Relaxed crystal structures

Ni2In3SnO8 (C2/m), relaxed in r2SCAN:
{"group": "C2/m", "cell": {"a": 10.925, "b": 6.195, "c": 6.429, "beta": 126.14}, "sites": [["Sn", "2a", 0, 0, 0], ["In", "2c", 0, 0, 0.5], ["In", "4i", 0.3642, 0, 0.1072], ["Ni", "4f", 0.25, 0.25, 0.5], ["O", "8j", 0.0102, 0.2298, 0.2497], ["O", "4i", 0.2353, 0, 0.2582], ["O", "4i", 0.2406, 0, 0.7057]]}

Ni2ScIn2SnO8 (C2/m), relaxed in r2SCAN:
{"group": "C2/m", "cell": {"a": 10.79, "b": 6.176, "c": 6.374, "beta": 125.47}, "sites": [["Sn", "2a", 0, 0, 0], ["Sc", "2c", 0, 0, 0.5], ["In", "4i", 0.364, 0, 0.1078], ["Ni", "4f", 0.25, 0.25, 0.5], ["O", "8j", 0.0072, 0.2266, 0.2532], ["O", "4i", 0.2345, 0, 0.2615], ["O", "4i", 0.2369, 0, 0.7066]]}

Ni3In2SbO8 (R-3m), relaxed in r2SCAN:
{"group": "R-3m", "cell": {"a": 6.174, "c": 15.246}, "sites": [["Sb", "3a", 0, 0, 0], ["Ni", "9d", 0.5, 0, 0.5], ["In", "6c", 0, 0, 0.3671], ["O", "6c", 0, 0, 0.2322], ["O", "18h", 0.1485, -0.1485, 0.0828]]}

Ni3Ga2SbO8 (R-3m), relaxed in r2SCAN:
{"group": "R-3m", "cell": {"a": 5.966, "c": 14.736}, "sites": [["Sb", "3a", 0, 0, 0], ["Ni", "9d", 0.5, 0, 0.5], ["Ga", "6c", 0, 0, 0.3709], ["O", "6c", 0, 0, 0.2448], ["O", "18h", 0.1627, -0.1627, 0.0847]]}

Ni2In2GaSnO8 (Cm), relaxed in r2SCAN:
{"group": "Cm", "cell": {"a": 10.735, "b": 6.079, "c": 6.353, "beta": 126.03}, "sites": [["Sn", "2a", 0, 0, 0], ["In", "2a", -0.0002, 0, 0.5001], ["In", "2a", 0.3635, 0, 0.1053], ["Ga", "2a", 0.6344, 0, 0.8925], ["Ni", "4b", 0.2507, 0.25, 0.4986], ["O", "4b", 0.0132, 0.2322, 0.2534], ["O", "2a", 0.2386, 0, 0.2633], ["O", "2a", 0.2433, 0, 0.7052], ["O", "4b", 0.0012, 0.2435, 0.7604], ["O", "2a", 0.758, 0, 0.7588], ["O", "2a", 0.7523, 0, 0.2623]]}

Cd2Ni2SnSbO8 (P2/m), relaxed in r2SCAN:
{"group": "P2/m", "cell": {"a": 6.469, "b": 6.27, "c": 8.814, "beta": 90.43}, "sites": [["Cd", "2m", 0.2437, 0, 0.6342], ["Cd", "2n", 0.2463, 0.5, 0.8594], ["Ni", "4o", 0.2567, 0.2526, 0.2473], ["Sn", "1a", 0, 0, 0], ["Sn", "1h", 0.5, 0.5, 0.5], ["Sb", "1d", 0.5, 0, 0], ["Sb", "1f", 0, 0.5, 0.5], ["O", "2m", 0.0386, 0, 0.2274], ["O", "2m", 0.4745, 0, 0.2221], ["O", "2n", 0.0495, 0.5, 0.2512], ["O", "2n", 0.4704, 0.5, 0.2664], ["O", "4o", 0.2612, 0.2123, 0.0053], ["O", "4o", 0.2655, 0.2727, 0.4835]]}

Ni4In7SnO16 (P2/m), relaxed in r2SCANh:
{"group": "P2/m", "cell": {"a": 6.36, "b": 6.227, "c": 8.766, "beta": 90}, "sites": [["Sn", "1a", 0, 0, 0], ["In", "1d", 0.5, 0, 0], ["In", "1h", 0.5, 0.5, 0.5], ["In", "1f", 0, 0.5, 0.5], ["In", "2m", 0.7455, 0, 0.3713], ["In", "2n", 0.2469, 0.5, 0.8688], ["Ni", "4o", 0.2503, 0.2509, 0.2503], ["O", "4o", 0.2394, 0.2275, 0.0096], ["O", "2m", 0.0196, 0, 0.2348], ["O", "2m", 0.4704, 0, 0.2419], ["O", "4o", 0.7501, 0.2654, 0.513], ["O", "2n", 0.5267, 0.5, 0.7465], ["O", "2n", 0.9703, 0.5, 0.7443]]}

Ni4ScIn6SnO16 (P2/m), relaxed in r2SCANh:
{"group": "P2/m", "cell": {"a": 6.334, "b": 6.221, "c": 8.743, "beta": 89.73}, "sites": [["Sn", "1a", 0, 0, 0], ["Sc", "1d", 0.5, 0, 0], ["In", "1h", 0.5, 0.5, 0.5], ["In", "1f", 0, 0.5, 0.5], ["In", "2m", 0.7471, 0, 0.3711], ["In", "2n", 0.2463, 0.5, 0.8695], ["Ni", "4o", 0.2537, 0.25, 0.2484], ["O", "4o", 0.2455, 0.2235, 0.0068], ["O", "2m", 0.0235, 0, 0.2339], ["O", "2m", 0.4767, 0, 0.2369], ["O", "4o", 0.7499, 0.2646, 0.5139], ["O", "2n", 0.5269, 0.5, 0.7469], ["O", "2n", 0.9684, 0.5, 0.7463]]}
